Relaxed structures from a DFT study of an O vacancy near the interface of HfO2/SiO2 on Si(001)

They can include metastable forms and reference structures, such as a clean host or a free molecule. Learned potentials proposed many of the starting structures, and made any amorphous part.

A reaction's end (H6Hf33O129Si122), relaxed in HSE06:
290
Lattice="10.8885 0 0 0 10.8885 0 1.0762 -0.3654 37.9438" pbc="T T T"
O 2.824 2.672 0.163
O 8.282 8.067 0.221
Si 4 3.795 0.302
Si 9.429 9.214 0.276
Si 1.561 1.677 0.419
Si 1.964 6.997 0.374
Si 4.061 9.339 0.434
Si 7.164 6.925 0.5
Si 7.471 1.744 0.578
Si 9.132 3.518 0.627
Si 0.198 8.082 1.549
Si 2.779 -0.004 1.625
Si 5.629 2.714 1.664
Si 2.978 5.403 1.717
Si 5.586 8.134 1.746
Si 8.435 10.846 1.717
Si 8.256 5.328 1.804
Si 0.057 2.698 1.854
Si 4.221 1.317 2.984
Si 9.734 6.733 3
Si 1.479 9.469 3.001
Si 6.984 9.511 3.048
Si 1.51 4.097 3.067
Si 4.289 6.741 3.125
Si 9.734 1.231 3.192
Si 6.875 4.041 3.161
Si 5.573 -0.043 4.383
Si 8.294 2.638 4.435
Si 2.87 2.674 4.373
Si 0.157 5.419 4.436
Si 2.856 8.122 4.382
Si 8.345 8.098 4.368
Si 5.581 5.398 4.529
Si 0.197 10.767 4.492
Si 1.546 1.305 5.78
Si 6.923 1.293 5.776
Si 4.189 4.014 5.798
Si 9.673 4.021 5.769
Si 1.506 6.777 5.776
Si 6.99 6.765 5.796
Si 9.673 9.429 5.792
Si 4.225 9.472 5.759
Si 2.884 -0.055 7.147
Si 5.571 2.656 7.127
Si 11.035 2.653 7.124
Si 2.842 5.399 7.126
Si 8.319 5.372 7.148
Si 5.591 8.113 7.131
Si 8.295 10.81 7.109
Si 11.024 8.083 7.155
Si 4.248 1.302 8.508
Si 9.649 1.285 8.468
Si 1.491 4.042 8.479
Si 6.931 4.002 8.488
Si 4.216 6.736 8.488
Si 9.659 6.733 8.52
Si 1.498 9.457 8.484
Si 6.96 9.461 8.494
Si 5.62 -0.065 9.847
Si 8.274 2.621 9.845
Si 2.879 2.701 9.815
Si 5.577 5.367 9.842
Si 2.862 8.107 9.848
Si 10.979 10.782 9.818
Si 11.006 5.363 9.856
Si 8.291 8.093 9.879
Si 1.486 1.295 11.053
Si 4.241 4.024 11.239
Si 9.609 4.006 11.183
Si 6.903 6.729 11.22
Si 1.452 6.764 11.188
Si 4.277 9.456 11.182
Si 6.962 1.245 11.269
Si 9.629 9.457 11.268
Si 2.882 -0.003 12.383
Si 10.976 2.557 12.41
Si 2.834 5.434 12.511
Si 5.597 2.612 12.601
Si 8.257 5.371 12.568
Si 5.585 8.093 12.624
Si 10.995 8.094 12.614
Si 8.251 10.74 12.715
Si 1.447 3.965 13.65
Si 1.591 9.533 13.755
Si 4.209 1.222 13.894
Si 9.73 1.22 13.929
Si 6.956 3.957 13.964
Si 9.58 6.745 13.981
Si 4.072 6.825 13.956
Si 6.944 9.332 14.184
H 6.773 6.682 14.666
Si 2.591 2.49 15.015
Si 10.869 5.122 15.009
Si 5.738 5.656 15.043
Si 0.545 0.149 15.185
Si 8.691 2.876 15.175
Si 3.237 8.707 15.195
Si 5.047 10.318 15.198
O 1.524 1.394 15.58
O 9.781 4.025 15.616
Si 8.273 7.854 15.682
H 0.794 5.73 16.083
O 3.061 3.342 16.32
H 7.321 7.071 16.489
H 5.28 -0.139 16.606
O 8.204 2.144 16.55
O 11.277 10.264 16.621
O 5.436 5.652 16.655
O 2.537 8.642 16.704
O 9.249 8.307 16.955
Si 1.406 9.428 17.582
O 6.551 3.639 17.812
Si 2.668 3.502 17.882
Si 7.921 2.797 18.003
O 1.146 4.088 18.045
Si 5.449 4.796 18.023
O 10.158 6.037 17.999
Si 9.967 7.631 18.245
O 9.287 3.589 18.426
O 3.92 4.4 18.425
O 11.408 8.35 18.401
O 2.791 2.073 18.607
Si 10.577 4.59 18.622
O 2.15 10.405 18.635
O 7.497 1.663 19.047
O 6.04 5.646 19.265
Si 2.189 0.885 19.505
O 9.106 7.83 19.637
O 0.666 1.338 19.87
O 6.742 10.163 19.975
O 10.767 4.782 20.203
Si 7.615 0.627 20.267
O 9.218 0.34 20.395
Si 6.43 5.257 20.789
O 3.038 0.687 20.857
Si 10.481 1.1 21.028
O 7.865 4.598 21.088
Si 9.245 8.052 21.238
Hf 6.047 8.877 21.287
O 5.307 4.24 21.403
O 6.415 6.726 21.495
O 7.183 1.24 21.685
O 3.281 5.834 21.662
O 10.381 9.025 21.658
Hf 9.762 4.525 21.816
O 10.096 2.474 21.879
O 4.206 8.297 21.875
O 7.888 8.614 22.039
O 9.364 6.634 22.071
O 1.606 7.79 22.138
O 2.898 3.22 22.171
Si 3.927 4.447 22.186
O 11.13 0.352 22.312
Si 3.062 7.265 22.364
O 5.466 10.322 22.583
Hf 3.197 1.108 22.777
O 11.319 4.863 23.146
Hf 0.754 9.309 23.137
Hf 7.613 6.687 23.319
O 2.656 10.032 23.277
Hf 6.633 0.897 23.553
O 4.946 1.997 23.585
O 1.64 1.887 23.723
O 3.884 4.676 23.839
O 6.51 5.064 23.823
Hf 10.489 1.61 23.929
O 8.895 4.921 23.939
O 8.46 2.05 24.017
O 3.388 7.282 24.038
O 5.921 7.66 24.051
Hf 4.49 9.253 24.129
Hf 1.893 3.894 24.176
O 10.683 -0.21 24.72
Hf 10.462 6.092 24.724
O 11.504 7.888 24.657
O 8.761 7.489 24.782
O 6.267 10.2 24.904
Hf 7.545 3.666 25.018
Hf 5.084 5.974 24.991
O 3.763 0.385 25.08
O 11.047 3.118 25.253
O 6.622 1.726 25.544
O 1.412 5.542 25.453
Hf 4.581 2.239 25.723
O 2.76 3.065 25.889
O 5.626 4.06 25.928
Hf 2.195 7.37 26.009
O 3.748 8.827 26.028
O 6.735 6.312 26.332
O 3.789 6.075 26.505
O 8.654 9.81 26.522
O 9.822 6.039 26.6
Hf 6.871 -0.206 26.767
Hf 8.337 7.62 26.783
Hf 10.57 10.482 26.779
O 1.5 0.822 26.851
O 8.021 3.797 26.918
O 1.316 9.168 26.873
Hf 3.06 10.517 26.92
O 9.968 1.505 27.046
Hf 0.967 2.756 27.151
O 4.733 0.939 27.359
O 6.548 8.862 27.57
Hf 6.541 4.955 27.896
O 10.005 7.963 28.028
O 1.977 6.944 28.065
O 7.299 1.174 28.195
O 10.421 3.954 28.204
O 2.271 3.818 28.315
Hf 8.907 2.538 28.388
O 4.939 3.709 28.455
Hf 3.404 5.503 28.487
O 8.056 6.206 28.546
Hf 9.986 5.893 28.746
O 5.242 6.43 28.844
O 2.802 9.757 28.881
O 10.654 10.365 28.857
Hf 0.858 8.545 28.976
Hf 5.625 1.916 29.205
O 0.943 1.901 29.356
O 7.321 3.495 29.415
Hf 5.789 8.365 29.392
O 5.435 10.517 29.654
O 3.756 1.542 29.898
O 11.096 6.962 30.111
Hf 2.377 3 30.197
O 9.293 1.901 30.273
O 2.921 5.133 30.37
O 7.392 8.222 30.381
Hf 3.643 10.402 30.53
Hf 10.914 0.512 30.579
O 9.558 4.67 30.764
O 4.441 8.515 30.904
O 0.91 9.383 30.884
O 5.872 2.518 31.251
Hf 7.948 3.263 31.404
O 1.96 0.868 31.598
O 1.083 3.713 31.659
Si 7.728 8.419 31.945
Si 10.601 4.515 31.976
O 3.527 3.41 32.057
O 7.084 4.938 32.092
Hf 11.174 7.886 32.142
O 9.187 7.857 32.196
O 9.897 0.111 32.269
O 2.414 7.238 32.258
O 7.483 9.966 32.313
Hf 2.535 5.211 32.45
Si 4.84 2.615 32.513
O 7.836 1.721 32.63
O 11.259 5.834 32.617
O 3.222 9.857 32.702
O 6.527 7.605 32.768
Si 8.429 0.26 32.919
O 4.256 1.134 32.87
O 4.743 5.973 32.941
Si 2.747 0.489 32.99
Hf 4.069 7.974 32.968
O 9.797 3.604 33.087
Si 6.389 5.955 33.098
O 5.424 3.312 33.865
O 11.177 8.715 33.945
O 1.914 0.785 34.302
O 2.453 5.211 34.408
O 8.276 0.068 34.539
O 7.184 5.839 34.515
Si 9.991 3.432 34.747
O 3.426 7.621 34.822
O 11.512 2.878 35.101
O 3.482 2.505 35.345
O 8.799 2.495 35.261
O 9.626 4.897 35.306
O 9.256 7.442 35.259
Si 5.105 2.77 35.384
Si 2.45 6.454 35.435
Si 10.748 8.121 35.371
O 6.204 1.556 35.505
Si 1.949 1.935 35.453
Si 8.476 6.044 35.487
Si 7.816 1.233 35.555
O 11.832 6.979 35.722
O 5.417 3.749 36.65
O 10.781 9.18 36.632
O 1.849 1.222 36.903
O 2.853 5.866 36.897
O 7.837 5.967 36.976
O 8.136 0.766 37.056
H 10.681 3.567 37.236
H 5.784 9.547 37.168
O 4.047 7.848 37.912
